Relaxed point defects in Al4Mg3HgSe10 (C2)

Each is one defect in a periodic cell, named by the atoms that it adds and removes. Nearby atoms may have rearranged, and its site needn't be the most stable one. Unless it was free, the lattice is the bulk crystal's, which may come from another functional.

Se in place of one Al atom (Al15Hg4Mg12Se41, charge +2, atomic moments summing to 0.7 μB), relaxed in r2SCAN:
72
Lattice="-11.6101 0 -0.0169 -5.8085 0 11.7499 -2.9008 13.7494 -5.8834" pbc="T T T"
Se -10.264 12.566 -4.568
Se -4.491 12.586 -4.525
Mg -11.611 7.935 -2.966
Hg -14.514 11.314 -2.958
Hg -8.707 11.315 -2.953
Mg -5.802 7.937 -2.946
Se -4.422 4.101 -1.566
Se -10.26 4.069 -1.533
Se -7.344 6.538 -1.408
Se -13.148 6.561 -1.406
Se -10.051 9.365 -1.44
Se -4.248 9.372 -1.431
Se -12.919 12.583 -1.38
Se -7.15 12.565 -1.338
Mg -11.638 10.852 -0.076
Mg -8.692 2.683 0.022
Al -11.621 5.333 -0.013
Al -5.795 5.325 -0.012
Al -8.715 7.945 -0.03
Al -14.514 7.972 -0.031
Mg -5.779 10.893 -0.023
Mg -2.948 2.722 0.064
Se -16.071 12.599 1.324
Se -10.173 12.558 1.335
Se -10.056 6.536 1.368
Se -4.243 6.548 1.371
Se -7.32 9.337 1.376
Se -13.13 9.357 1.404
Se -10.222 1.281 1.548
Se -12.964 4.097 1.527
Se -7.153 4.112 1.529
Se -4.425 1.273 1.573
Al -8.693 0.008 2.903
Al -11.61 2.67 2.92
Al -5.806 2.69 2.929
Mg -11.61 7.884 2.921
Mg -5.804 7.881 2.931
Hg -14.644 11.123 2.857
Al -2.918 0.008 2.959
Hg -8.578 11.126 2.981
Se -13 1.281 4.295
Se -7.186 1.274 4.288
Se -10.253 4.106 4.304
Se -4.458 4.116 4.325
Se -10.091 9.358 4.437
Se -13.163 6.535 4.476
Se -7.366 6.551 4.493
Se -15.897 9.337 4.469
Se -18.758 12.596 4.497
Se -13.031 12.562 4.484
Mg -14.529 2.687 5.816
Mg -8.662 2.73 5.788
Al -11.596 5.332 5.854
Al -5.814 5.325 5.872
Al -14.501 7.945 5.875
Al -8.708 7.976 5.876
Mg -17.442 10.893 5.867
Mg -11.577 10.858 5.914
Se -10.07 6.561 7.249
Se -10.343 1.319 7.332
Se -15.873 6.537 7.253
Se -18.976 9.377 7.275
Se -13.167 9.372 7.278
Se -4.407 1.278 7.414
Se -12.957 4.065 7.369
Se -7.188 4.1 7.423
Al -5.748 2.719 8.742
Al -14.513 0.02 8.796
Se -8.705 0.002 8.795
Al -11.668 2.719 8.866
Se -13.005 1.275 10.197
Se -7.076 1.312 10.27

Mg in place of one Se atom (Al16Hg4Mg13Se39, charge +2), loosely relaxed in r2SCAN:
72
Lattice="-11.6101 0 -0.0169 -5.8085 0 11.7499 -2.9008 13.7494 -5.8834" pbc="T T T"
Se -10.349 12.525 -4.68
Se -4.453 12.33 -4.437
Hg -8.718 11.221 -3.075
Mg -5.814 7.877 -3.014
Al -11.55 13.66 -2.976
Al -5.817 13.747 -2.981
Mg -11.549 7.858 -2.947
Hg -14.351 11.06 -2.775
Se -10.23 4.125 -1.584
Se -4.518 4.05 -1.596
Se -10.044 9.369 -1.464
Se -7.152 12.507 -1.47
Se -13.146 6.524 -1.412
Se -7.348 6.598 -1.383
Se -4.281 9.29 -1.432
Se -12.863 12.564 -1.342
Mg -8.631 2.76 -0.096
Mg -5.876 10.802 -0.067
Mg -2.982 2.785 0.029
Al -5.812 5.336 -0.04
Al -11.576 5.362 -0.017
Al -14.486 7.945 -0.015
Al -8.671 8.041 0.022
Mg -11.437 10.923 0.066
Se -16.144 12.454 1.333
Se -4.246 6.518 1.359
Se -10.029 6.572 1.363
Se -13.108 9.377 1.358
Se -4.405 1.247 1.506
Se -10.161 1.299 1.505
Se -12.945 4.098 1.495
Se -7.148 4.086 1.511
Se -7.404 9.474 1.478
Se -10.084 12.384 1.649
Mg -5.86 7.914 2.828
Al -5.793 2.648 2.895
Al -11.657 2.694 2.924
Mg -11.5 8.013 2.924
Hg -14.423 11.253 2.887
Al -11.604 13.625 2.906
Hg -7.957 11.926 3.487
Se -12.978 1.214 4.245
Se -7.182 1.232 4.245
Se -10.231 4.038 4.29
Se -4.442 4.069 4.286
Se -15.866 9.315 4.338
Se -7.347 6.531 4.437
Se -13.088 6.564 4.407
Se -9.878 9.469 4.373
Se -12.965 12.573 4.555
Mg -11.605 10.768 5.724
Mg -8.703 2.599 5.846
Mg -14.505 2.658 5.783
Al -11.604 5.287 5.818
Al -5.807 5.313 5.812
Al -14.504 7.921 5.784
Al -8.735 7.938 5.803
Mg -8.718 13.638 5.786
Mg -17.345 10.643 5.902
Se -15.851 6.517 7.18
Se -10.064 6.516 7.201
Se -13.152 9.325 7.198
Se -12.969 4.03 7.349
Se -18.955 9.274 7.277
Se -10.193 1.196 7.436
Se -4.506 1.286 7.362
Se -7.181 4.095 7.359
Al -14.546 0.044 8.608
Al -11.639 2.587 8.749
Al -5.779 2.766 8.753
Se -13.101 1.171 10.129
Se -7.246 1.377 10.154

Mg in place of one Se atom (Al16Hg4Mg13Se39, charge +4), loosely relaxed in r2SCAN:
72
Lattice="-11.6101 0 -0.0169 -5.8085 0 11.7499 -2.9008 13.7494 -5.8834" pbc="T T T"
Se -10.235 12.543 -4.65
Se -4.473 12.501 -4.41
Mg -5.785 7.897 -2.973
Hg -8.641 11.188 -3.031
Mg -11.599 7.778 -2.923
Al -11.442 13.642 -2.933
Hg -14.391 11.151 -2.833
Se -4.426 4.222 -1.657
Se -10.187 4.117 -1.624
Se -7.35 6.514 -1.46
Se -10.066 9.316 -1.491
Se -13.163 6.463 -1.369
Se -4.253 9.341 -1.429
Se -12.901 12.622 -1.377
Se -7.205 12.56 -1.369
Mg -8.574 2.828 -0.105
Mg -3.144 2.762 -0.084
Al -8.75 7.863 -0.085
Mg -11.543 10.903 -0.099
Mg -5.86 10.854 -0.103
Al -11.584 5.246 -0.04
Al -5.781 5.379 -0.045
Al -14.482 7.953 -0.028
Mg -12.125 0.868 0.502
Se -7.324 9.213 1.315
Se -13.062 9.364 1.342
Se -10.161 12.627 1.277
Se -12.837 3.702 1.369
Se -10.071 6.464 1.362
Se -4.197 6.526 1.361
Se -4.419 1.254 1.539
Se -7.107 4.138 1.503
Se -9.974 1.407 1.654
Se -16.527 12.084 1.894
Hg -9.117 10.698 2.535
Al -11.635 13.694 2.825
Al -5.788 2.693 2.902
Mg -11.616 7.842 2.902
Mg -5.756 7.858 2.919
Hg -14.303 11.175 2.893
Al -2.962 0.037 3.004
Al -11.533 2.671 3.112
Se -4.43 4.157 4.229
Se -7.118 1.263 4.293
Se -10.163 4.137 4.33
Se -12.975 1.222 4.356
Se -13.121 6.439 4.425
Se -7.35 6.545 4.435
Se -15.771 9.265 4.392
Se -10.095 9.297 4.5
Se -12.911 12.617 4.489
Mg -14.493 2.821 5.735
Mg -8.657 2.648 5.835
Al -5.787 5.333 5.803
Al -14.454 7.856 5.815
Mg -11.635 10.891 5.821
Al -11.56 5.322 5.868
Al -8.656 7.902 5.872
Mg -17.047 10.462 6.189
Se -15.848 6.503 7.209
Se -13.114 9.313 7.216
Se -4.397 1.322 7.322
Se -10.028 6.539 7.255
Se -18.952 9.291 7.323
Se -10.226 1.256 7.368
Se -12.947 4.094 7.372
Se -7.152 4.126 7.35
Al -14.151 0.45 8.406
Al -11.528 2.74 8.74
Al -5.723 2.798 8.696
Se -7.279 1.428 10.016
Se -12.894 1.305 10.159

Mg in place of one Se atom (Al16Hg4Mg13Se39, charge -2), loosely relaxed in r2SCAN:
72
Lattice="-11.6101 0 -0.0169 -5.8085 0 11.7499 -2.9008 13.7494 -5.8834" pbc="T T T"
Se -11.338 12.693 -5.374
Se -4.205 12.503 -4.671
Al -11.333 13.354 -3.08
Mg -5.911 8.027 -2.977
Al -5.592 13.707 -3.03
Mg -11.516 7.873 -2.938
Hg -14.424 11.17 -2.886
Hg -9.226 11.913 -2.767
Se -10.251 4.089 -1.593
Se -4.322 4.098 -1.629
Se -6.762 12.316 -1.616
Se -13.118 6.547 -1.412
Se -7.313 6.485 -1.438
Se -10 9.244 -1.415
Se -4.254 9.328 -1.394
Se -12.806 12.478 -1.39
Mg -8.624 2.659 -0.102
Al -5.711 5.301 -0.101
Mg -2.896 2.669 -0.028
Al -11.594 5.304 -0.037
Al -8.688 7.866 -0.009
Al -14.437 7.987 -0.013
Mg -11.429 10.821 0.06
Mg -5.817 10.788 0.101
Se -4.213 6.527 1.321
Se -7.042 4.067 1.443
Se -10.056 6.452 1.389
Se -7.398 9.257 1.419
Se -13.18 9.422 1.422
Se -4.305 1.216 1.547
Se -12.998 4.122 1.494
Se -10.034 12.286 1.611
Se -10.105 1.482 1.676
Se -16.537 12.529 1.711
Mg -5.818 7.847 2.844
Al -5.731 2.641 2.881
Al -11.603 2.798 2.929
Mg -11.638 7.91 2.872
Al -11.48 13.597 2.875
Hg -14.696 11.611 3.132
Hg -8.002 11.453 3.591
Se -12.906 1.304 4.249
Se -7.187 1.293 4.172
Se -4.42 4.111 4.271
Se -15.871 9.26 4.343
Se -10.228 4.158 4.357
Se -10.101 9.224 4.445
Se -13.164 6.537 4.471
Se -7.353 6.515 4.471
Se -12.831 12.551 4.556
Mg -17.809 10.505 5.48
Mg -19.463 13.641 5.507
Mg -8.671 2.62 5.787
Mg -14.479 2.672 5.781
Al -5.795 5.303 5.83
Al -11.62 5.349 5.872
Al -8.795 7.863 5.869
Al -14.502 7.981 5.857
Mg -11.574 10.754 5.862
Se -15.843 6.495 7.207
Se -4.486 1.382 7.256
Se -10.141 6.543 7.326
Se -19.002 9.181 7.299
Se -13.281 9.45 7.289
Se -10.092 1.194 7.413
Se -12.921 4.034 7.351
Se -7.204 4.121 7.356
Al -11.497 2.655 8.727
Al -5.78 2.71 8.705
Al -14.95 0.283 9.134
Se -7.155 1.298 10.145
Se -12.896 1.372 10.087

Mg in place of one Se atom (Al16Hg4Mg13Se39, charge +3, atomic moments summing to 0.5 μB), loosely relaxed in r2SCAN:
72
Lattice="-11.6101 0 -0.0169 -5.8085 0 11.7499 -2.9008 13.7494 -5.8834" pbc="T T T"
Se -10.291 12.531 -4.716
Se -4.494 12.318 -4.408
Hg -8.692 11.226 -3.053
Mg -11.575 7.847 -2.962
Mg -5.789 7.879 -2.988
Al -11.534 13.668 -3.042
Hg -14.373 11.077 -2.763
Se -10.233 4.156 -1.6
Se -4.381 4.178 -1.584
Se -10.05 9.349 -1.496
Se -13.17 6.556 -1.408
Se -7.334 6.562 -1.403
Se -4.318 9.358 -1.387
Se -12.847 12.593 -1.387
Se -7.169 12.56 -1.425
Mg -8.645 2.835 -0.082
Mg -2.952 2.777 0.022
Al -11.616 5.35 -0.034
Al -5.769 5.373 -0.03
Al -14.511 7.982 -0.02
Al -8.715 7.968 -0.023
Mg -11.442 10.924 -0.013
Mg -5.939 10.855 -0.011
Se -10.06 6.525 1.348
Se -13.089 9.409 1.336
Se -10.174 1.264 1.43
Se -4.231 6.566 1.383
Se -7.483 9.394 1.443
Se -10.095 12.601 1.42
Se -4.391 1.252 1.493
Se -12.951 4.085 1.502
Se -7.121 4.122 1.503
Se -16.722 11.999 2.16
Mg -5.875 7.918 2.845
Al -2.925 0.018 2.924
Al -11.629 2.672 2.898
Al -5.78 2.665 2.865
Mg -11.576 7.919 2.884
Hg -14.33 11.172 2.936
Al -11.601 13.715 2.856
Hg -8.529 11.517 3.323
Se -7.173 1.236 4.192
Se -10.196 4.029 4.249
Se -4.446 4.111 4.241
Se -12.968 1.224 4.26
Se -13.09 6.486 4.419
Se -7.362 6.53 4.437
Se -15.792 9.192 4.376
Se -10.024 9.346 4.432
Se -12.891 12.597 4.507
Mg -14.455 2.791 5.712
Mg -8.796 13.555 5.739
Mg -8.692 2.582 5.792
Al -11.536 5.288 5.802
Al -5.813 5.307 5.8
Al -14.482 7.819 5.835
Al -8.712 7.908 5.835
Mg -11.662 10.758 5.787
Mg -17.171 10.526 5.99
Se -15.867 6.451 7.221
Se -10.03 6.502 7.233
Se -13.17 9.283 7.237
Se -4.373 1.346 7.343
Se -7.178 4.058 7.328
Se -18.962 9.299 7.271
Se -10.236 1.239 7.405
Se -12.912 4.084 7.35
Al -14.169 0.461 8.477
Al -5.735 2.795 8.724
Al -11.501 2.76 8.767
Se -7.214 1.395 10.109
Se -12.897 1.355 10.191

Mg in place of one Se atom (Al16Hg4Mg13Se39, charge +1, atomic moments summing to 0.4 μB), relaxed in r2SCAN:
72
Lattice="-11.6101 0 -0.0169 -5.8085 0 11.7499 -2.9008 13.7494 -5.8834" pbc="T T T"
Se -10.387 12.516 -4.678
Se -4.544 12.281 -4.335
Hg -8.742 11.238 -3.083
Mg -5.826 7.888 -3.011
Al -11.557 13.667 -2.975
Mg -11.551 7.894 -2.95
Al -5.87 13.737 -2.921
Hg -14.333 11.035 -2.767
Se -4.498 4.03 -1.583
Se -10.213 4.107 -1.59
Se -13.134 6.529 -1.416
Se -7.343 6.575 -1.394
Se -4.285 9.274 -1.418
Se -10.038 9.369 -1.441
Se -7.215 12.505 -1.414
Se -12.839 12.545 -1.33
Mg -8.621 2.677 -0.147
Mg -2.951 2.739 0.018
Al -11.562 5.35 -0.033
Al -5.802 5.325 -0.043
Al -14.475 7.946 -0.007
Al -8.643 8.032 0.022
Mg -5.851 10.824 -0.036
Mg -11.391 10.938 0.126
Se -15.949 12.523 1.112
Se -4.249 6.52 1.364
Se -10.024 6.561 1.351
Se -13.102 9.371 1.372
Se -4.411 1.244 1.52
Se -10.182 1.293 1.518
Se -12.949 4.106 1.483
Se -7.164 4.053 1.47
Se -7.39 9.458 1.474
Se -10.001 12.352 1.731
Al -17.416 13.689 2.56
Mg -5.852 7.932 2.848
Al -11.661 2.701 2.913
Al -5.806 2.655 2.886
Mg -11.522 7.972 2.926
Hg -14.481 11.291 2.871
Al -11.544 13.604 2.94
Hg -7.749 12.078 3.609
Se -13 1.244 4.241
Se -7.193 1.252 4.246
Se -10.256 4.054 4.297
Se -4.466 4.103 4.263
Se -7.358 6.526 4.442
Se -13.141 6.579 4.427
Se -15.951 9.408 4.378
Se -9.915 9.403 4.367
Se -12.959 12.555 4.551
Mg -11.599 10.748 5.711
Mg -8.697 2.626 5.847
Mg -14.503 2.725 5.764
Al -11.631 5.307 5.825
Al -5.819 5.32 5.821
Al -8.761 7.926 5.812
Al -14.565 7.98 5.782
Mg -17.631 10.856 5.764
Mg -8.713 13.457 5.889
Se -15.862 6.531 7.182
Se -10.081 6.503 7.219
Se -13.172 9.334 7.2
Se -4.469 1.338 7.277
Se -18.963 9.269 7.264
Se -12.954 4.034 7.362
Se -7.165 4.084 7.378
Se -10.119 1.206 7.464
Al -11.62 2.568 8.748
Al -5.742 2.724 8.742
Se -13.108 1.135 10.025
Se -7.175 1.329 10.195

Mg in place of one Se atom (Al16Hg4Mg13Se39, charge -1, atomic moments summing to 0.4 μB), relaxed in r2SCAN:
72
Lattice="-11.6101 0 -0.0169 -5.8085 0 11.7499 -2.9008 13.7494 -5.8834" pbc="T T T"
Se -4.27 12.459 -4.595
Al -11.366 13.411 -3.201
Mg -5.911 8.024 -2.991
Hg -9.249 11.917 -3.039
Al -5.643 13.723 -2.985
Mg -11.497 7.909 -2.928
Hg -14.407 11.11 -2.851
Se -10.254 4.116 -1.577
Se -4.33 4.069 -1.607
Se -6.884 12.376 -1.59
Se -12.778 12.521 -1.461
Se -7.3 6.512 -1.414
Se -13.117 6.564 -1.42
Se -9.966 9.306 -1.435
Se -4.275 9.343 -1.389
Al -5.698 5.312 -0.088
Mg -2.876 2.668 0.003
Mg -8.614 2.792 -0.041
Al -11.599 5.338 -0.021
Al -8.684 7.92 -0.005
Al -14.44 8 -0.024
Mg -11.415 10.874 0.01
Mg -5.848 10.843 0.072
Se -4.179 6.526 1.32
Se -10.041 6.485 1.39
Se -7.372 9.288 1.445
Se -13.121 9.419 1.395
Se -4.322 1.222 1.544
Se -13.002 4.146 1.505
Se -7.021 4.118 1.5
Se -10.131 1.521 1.64
Se -10.056 12.355 1.565
Se -16.35 12.509 1.645
Mg -5.824 7.8 2.835
Al -5.718 2.644 2.902
Al -11.633 2.799 2.947
Mg -11.597 7.919 2.905
Al -11.502 13.592 2.898
Hg -14.544 11.346 3.035
Hg -8.069 11.534 3.498
Se -7.219 1.276 4.122
Se -12.899 1.28 4.277
Se -4.398 4.069 4.325
Se -15.894 9.233 4.345
Se -10.242 4.134 4.37
Se -10.045 9.26 4.447
Se -13.155 6.538 4.465
Se -7.345 6.493 4.505
Se -12.863 12.543 4.558
Mg -17.86 10.498 5.405
Mg -19.719 13.579 5.66
Mg -14.472 2.611 5.829
Mg -8.68 2.587 5.786
Mg -11.586 10.751 5.846
Al -11.63 5.34 5.884
Al -5.783 5.278 5.862
Al -8.795 7.85 5.887
Al -14.488 7.978 5.86
Se -17.316 12.745 6.214
Se -15.842 6.513 7.213
Se -10.134 6.518 7.339
Se -18.988 9.189 7.28
Se -13.28 9.46 7.286
Se -4.426 1.3 7.389
Se -12.939 4.029 7.373
Se -7.192 4.061 7.373
Se -10.103 1.204 7.451
Al -11.522 2.655 8.749
Al -5.754 2.71 8.738
Al -14.721 0.13 9.072
Se -7.107 1.268 10.179
Se -12.93 1.389 10.166

Hg in place of one Se atom (Al16Hg5Mg12Se39, charge +2), loosely relaxed in r2SCAN:
72
Lattice="-11.6101 0 -0.0169 -5.8085 0 11.7499 -2.9008 13.7494 -5.8834" pbc="T T T"
Se -4.407 12.529 -4.56
Se -10.313 12.589 -4.62
Mg -5.804 7.912 -2.951
Hg -8.728 11.302 -3.009
Mg -11.589 7.915 -2.933
Hg -14.55 11.298 -2.841
Se -10.237 4.148 -1.569
Se -4.414 4.091 -1.538
Se -7.321 6.549 -1.374
Se -13.16 6.576 -1.392
Se -10.04 9.374 -1.433
Se -4.286 9.368 -1.402
Se -12.907 12.601 -1.369
Se -7.123 12.564 -1.44
Mg -2.888 2.679 0.019
Mg -8.685 2.794 0.009
Al -11.618 5.34 -0.018
Al -5.763 5.329 0.008
Al -8.712 7.946 -0.016
Al -14.502 7.997 -0.007
Mg -11.569 10.917 -0.038
Mg -5.87 10.881 -0.037
Se -10.18 12.639 1.327
Se -10.063 6.545 1.379
Se -4.222 6.565 1.393
Se -7.334 9.326 1.432
Se -13.124 9.404 1.397
Se -10.192 1.303 1.498
Se -4.409 1.268 1.533
Se -12.967 4.103 1.516
Se -16.187 12.461 1.47
Se -7.121 4.126 1.557
Hg -9.103 10.866 2.787
Al -8.701 0.016 2.899
Al -2.873 0.016 2.885
Al -11.621 2.676 2.901
Al -5.78 2.664 2.928
Mg -11.663 7.864 2.904
Mg -5.785 7.875 2.955
Hg -14.441 11.262 2.967
Se -12.974 1.248 4.268
Se -7.195 1.273 4.279
Se -10.257 4.09 4.297
Se -4.433 4.084 4.33
Se -15.904 9.38 4.441
Se -13.189 6.536 4.485
Se -7.348 6.517 4.489
Se -10.13 9.26 4.548
Se -12.883 12.58 4.509
Hg -19.309 12.961 4.788
Mg -14.475 2.679 5.805
Mg -8.717 2.674 5.835
Al -11.625 5.292 5.848
Al -5.793 5.297 5.875
Al -8.667 7.883 5.922
Al -14.538 7.961 5.864
Mg -11.646 10.872 5.916
Mg -17.406 10.778 5.979
Se -15.877 6.544 7.246
Se -10.086 6.509 7.258
Se -19.004 9.344 7.32
Se -13.18 9.346 7.291
Se -10.2 1.269 7.442
Se -4.453 1.308 7.426
Se -12.965 4.062 7.404
Se -7.19 4.101 7.401
Al -14.402 0.248 8.68
Al -8.677 0.024 8.807
Al -11.57 2.69 8.805
Al -5.803 2.758 8.807
Se -12.991 1.301 10.232
Se -7.12 1.277 10.188

Hg in place of one Se atom (Al16Hg5Mg12Se39, charge -2), loosely relaxed in r2SCAN:
72
Lattice="-11.6101 0 -0.0169 -5.8085 0 11.7499 -2.9008 13.7494 -5.8834" pbc="T T T"
Se -10.125 12.266 -4.568
Se -4.413 12.554 -4.483
Mg -11.684 8.044 -3.076
Al -11.367 13.467 -2.951
Mg -5.796 7.863 -2.93
Hg -8.553 11.121 -2.925
Hg -14.42 11.378 -2.85
Se -4.392 4.178 -1.613
Se -10.339 4.03 -1.542
Se -7.409 6.404 -1.519
Se -13.188 6.635 -1.5
Se -10.075 9.266 -1.474
Se -4.306 9.376 -1.427
Se -7.082 12.536 -1.361
Se -12.684 12.328 -1.257
Mg -8.723 2.37 -0.235
Mg -2.962 2.708 -0.053
Al -5.894 5.227 -0.074
Al -11.719 5.334 -0.093
Al -8.735 7.822 -0.119
Al -14.583 7.951 -0.045
Mg -5.898 10.803 0.052
Mg -11.406 10.727 0.218
Se -10.132 6.47 1.297
Se -4.441 6.578 1.312
Se -7.485 9.236 1.275
Se -7.255 3.905 1.422
Se -13.269 4.372 1.445
Se -13.223 9.282 1.432
Se -4.401 1.256 1.528
Se -10.055 12.294 1.639
Se -16.297 12.446 1.566
Hg -10.238 1.209 1.991
Al -11.875 2.911 2.754
Al -11.529 13.641 2.843
Al -2.893 0.011 2.942
Al -5.829 2.609 2.899
Mg -11.665 7.822 2.907
Mg -5.927 8.014 2.892
Hg -14.525 11.259 3.02
Hg -7.951 11.242 3.526
Se -7.05 1.174 4.343
Se -13.092 1.401 4.264
Se -4.509 4.124 4.265
Se -10.347 4.164 4.259
Se -7.402 6.56 4.448
Se -10.159 9.252 4.386
Se -13.246 6.53 4.479
Se -15.985 9.386 4.469
Se -12.904 12.571 4.506
Se -18.532 13.722 5.141
Mg -17.709 11.191 5.606
Mg -8.715 2.637 5.662
Mg -14.585 2.735 5.844
Al -5.86 5.338 5.817
Al -11.623 5.374 5.839
Al -14.58 7.994 5.837
Al -8.779 7.991 5.828
Mg -11.538 10.863 5.806
Se -15.935 6.556 7.217
Se -13.072 9.273 7.216
Se -19.024 9.463 7.153
Se -10.105 1.234 7.307
Se -12.937 4.1 7.347
Se -7.213 4.059 7.304
Se -10.052 6.535 7.252
Se -4.409 1.315 7.446
Al -11.421 2.734 8.62
Al -5.874 2.668 8.764
Al -14.501 0.212 8.949
Se -12.704 1.384 10.016
Se -7.287 1.322 10.135

Hg in place of one Se atom (Al16Hg5Mg12Se39, charge +1, atomic moments summing to 0.5 μB), relaxed in r2SCAN:
72
Lattice="-11.6101 0 -0.0169 -5.8085 0 11.7499 -2.9008 13.7494 -5.8834" pbc="T T T"
Se -10.389 12.524 -4.663
Se -4.429 12.511 -4.555
Mg -11.615 7.929 -2.962
Mg -5.821 7.919 -2.954
Hg -8.756 11.299 -3.04
Al -11.603 13.728 -2.992
Al -5.796 13.728 -2.998
Hg -14.55 11.307 -2.836
Se -10.245 4.131 -1.582
Se -4.364 4.123 -1.538
Se -10.05 9.351 -1.454
Se -7.326 6.533 -1.383
Se -13.166 6.585 -1.399
Se -4.317 9.383 -1.391
Se -7.156 12.542 -1.443
Se -12.87 12.556 -1.357
Mg -2.884 2.652 0.005
Mg -8.662 2.78 -0.019
Al -11.626 5.329 -0.039
Al -5.752 5.333 -0.004
Al -8.71 7.949 -0.016
Al -14.524 8.005 -0.013
Mg -11.518 10.88 0.026
Mg -5.917 10.874 0.021
Se -10.081 6.529 1.355
Se -4.228 6.564 1.397
Se -7.406 9.34 1.442
Se -13.16 9.401 1.399
Se -10.128 12.483 1.439
Se -10.182 1.313 1.515
Se -4.412 1.256 1.528
Se -12.976 4.089 1.501
Se -7.115 4.124 1.543
Se -16.258 12.497 1.523
Al -11.636 2.676 2.904
Al -5.784 2.656 2.914
Mg -11.683 7.857 2.879
Mg -5.84 7.899 2.905
Al -11.535 13.697 2.898
Hg -14.472 11.318 2.963
Hg -8.681 11.152 3.278
Se -12.99 1.237 4.253
Se -7.185 1.245 4.255
Se -10.267 4.078 4.304
Se -4.444 4.079 4.319
Se -15.926 9.368 4.417
Se -13.208 6.515 4.474
Se -7.365 6.521 4.484
Se -10.174 9.198 4.505
Se -12.877 12.572 4.519
Hg -19.131 13.279 4.754
Mg -8.705 2.639 5.817
Mg -14.465 2.688 5.8
Al -14.559 7.957 5.845
Al -11.63 5.305 5.851
Al -5.812 5.302 5.854
Al -8.743 7.877 5.898
Mg -17.542 10.759 5.856
Mg -11.623 10.824 5.873
Se -15.894 6.538 7.234
Se -10.094 6.481 7.286
Se -19.054 9.328 7.3
Se -13.198 9.34 7.271
Se -10.158 1.253 7.444
Se -4.416 1.342 7.402
Se -12.944 4.054 7.399
Se -7.197 4.09 7.378
Al -14.433 0.298 8.807
Al -11.501 2.714 8.789
Al -5.798 2.744 8.771
Se -7.118 1.273 10.166
Se -12.888 1.375 10.228

Hg in place of one Se atom (Al16Hg5Mg12Se39, charge -1, atomic moments summing to 0.4 μB), relaxed in r2SCAN:
72
Lattice="-11.6101 0 -0.0169 -5.8085 0 11.7499 -2.9008 13.7494 -5.8834" pbc="T T T"
Se -10.195 12.328 -4.573
Se -4.395 12.579 -4.477
Mg -5.819 7.874 -2.956
Mg -11.667 7.988 -3.049
Hg -8.609 11.132 -2.953
Hg -14.461 11.22 -2.894
Al -11.387 13.443 -2.886
Al -5.811 13.732 -2.933
Se -4.379 4.175 -1.618
Se -10.314 4.03 -1.527
Se -7.407 6.431 -1.508
Se -13.168 6.588 -1.452
Se -10.089 9.282 -1.469
Se -4.318 9.349 -1.418
Se -7.125 12.526 -1.369
Se -12.812 12.398 -1.293
Mg -8.626 2.421 -0.308
Mg -2.969 2.682 -0.058
Al -5.869 5.253 -0.087
Al -8.735 7.847 -0.099
Al -11.671 5.319 -0.042
Al -14.563 7.942 -0.036
Mg -5.908 10.814 0.05
Mg -11.439 10.801 0.158
Se -10.113 6.491 1.337
Se -4.379 6.537 1.327
Se -7.463 9.239 1.299
Se -7.234 3.924 1.404
Se -13.215 9.326 1.399
Se -4.403 1.244 1.537
Se -13.169 4.228 1.477
Se -10.065 12.322 1.597
Se -16.295 12.451 1.558
Hg -10.346 1.179 1.841
Al -11.529 13.643 2.839
Al -5.821 2.625 2.874
Mg -11.652 7.895 2.897
Mg -5.896 7.977 2.877
Al -11.891 2.849 2.967
Hg -14.521 11.259 3.009
Hg -7.968 11.305 3.489
Se -7.135 1.216 4.289
Se -10.326 4.144 4.271
Se -4.506 4.104 4.272
Se -13.102 1.318 4.353
Se -7.396 6.547 4.445
Se -13.234 6.557 4.448
Se -10.128 9.294 4.389
Se -15.994 9.395 4.457
Se -12.905 12.573 4.497
Se -18.526 13.743 5.166
Mg -17.734 11.169 5.581
Mg -8.701 2.667 5.736
Al -5.853 5.337 5.82
Al -11.639 5.393 5.825
Al -14.581 8.008 5.822
Al -8.777 7.986 5.813
Mg -11.527 10.889 5.806
Mg -14.602 2.738 5.876
Se -15.912 6.549 7.205
Se -10.063 6.538 7.234
Se -13.093 9.313 7.208
Se -18.991 9.421 7.154
Se -10.106 1.23 7.299
Se -12.932 4.104 7.339
Se -7.197 4.081 7.339
Se -4.419 1.31 7.463
Al -11.408 2.741 8.61
Al -5.868 2.671 8.789
Al -14.491 0.21 8.941
Se -12.668 1.351 9.994
Se -7.284 1.314 10.138

Hg in place of one Al atom (Al15Hg5Mg12Se40, charge -1), relaxed in r2SCAN:
72
Lattice="-11.6101 0 -0.0169 -5.8085 0 11.7499 -2.9008 13.7494 -5.8834" pbc="T T T"
Se -4.48 12.541 -4.535
Se -10.248 12.634 -4.528
Mg -5.84 7.905 -2.955
Hg -14.413 11.316 -3.018
Mg -11.552 7.941 -2.931
Hg -8.721 11.314 -2.935
Al -5.785 13.72 -2.946
Se -10.249 4.093 -1.55
Se -4.466 4.054 -1.526
Se -4.268 9.364 -1.473
Se -13.136 6.549 -1.421
Se -7.368 6.549 -1.362
Se -10.028 9.367 -1.383
Se -12.925 12.609 -1.351
Se -7.115 12.55 -1.35
Al -14.533 7.972 -0.077
Mg -8.705 2.655 -0.025
Mg -2.904 2.652 0.003
Al -11.611 5.32 -0.017
Al -5.803 5.312 -0.009
Al -8.687 7.97 0.047
Mg -5.805 10.835 -0.008
Mg -11.608 10.899 -0.017
Se -4.24 6.549 1.349
Se -13.195 9.373 1.35
Se -16.103 12.553 1.313
Se -10.288 12.607 1.316
Se -10.084 6.546 1.389
Se -12.971 4.086 1.512
Se -7.142 4.053 1.507
Se -7.345 9.368 1.456
Se -10.212 1.297 1.568
Se -4.396 1.258 1.574
Al -11.614 2.681 2.932
Al -5.773 2.669 2.934
Mg -11.669 7.943 2.891
Mg -5.773 7.906 2.935
Hg -14.505 11.319 2.91
Al -17.435 13.723 2.908
Al -8.694 0.036 2.95
Hg -8.812 11.316 2.999
Se -12.973 1.241 4.28
Se -7.192 1.326 4.316
Se -4.354 4.029 4.319
Se -10.307 4.117 4.347
Se -7.217 6.362 4.32
Se -10.243 9.473 4.319
Se -15.855 9.38 4.429
Se -13.169 6.558 4.488
Se -18.732 12.54 4.501
Se -12.966 12.635 4.492
Al -5.733 5.297 5.809
Mg -11.66 10.914 5.833
Mg -14.515 2.567 5.855
Mg -8.707 2.746 5.863
Al -11.681 5.299 5.924
Hg -8.709 7.9 5.871
Al -14.512 7.986 5.859
Mg -17.364 10.912 5.884
Se -15.856 6.559 7.227
Se -13.173 9.384 7.286
Se -10.22 1.33 7.417
Se -13.059 4.021 7.408
Se -7.11 4.113 7.382
Se -10.198 6.359 7.419
Se -18.788 9.478 7.4
Se -4.446 1.244 7.451
Al -8.72 0.035 8.779
Al -11.642 2.668 8.799
Al -5.803 2.682 8.801
Se -13.023 1.257 10.157
Se -7.202 1.294 10.164
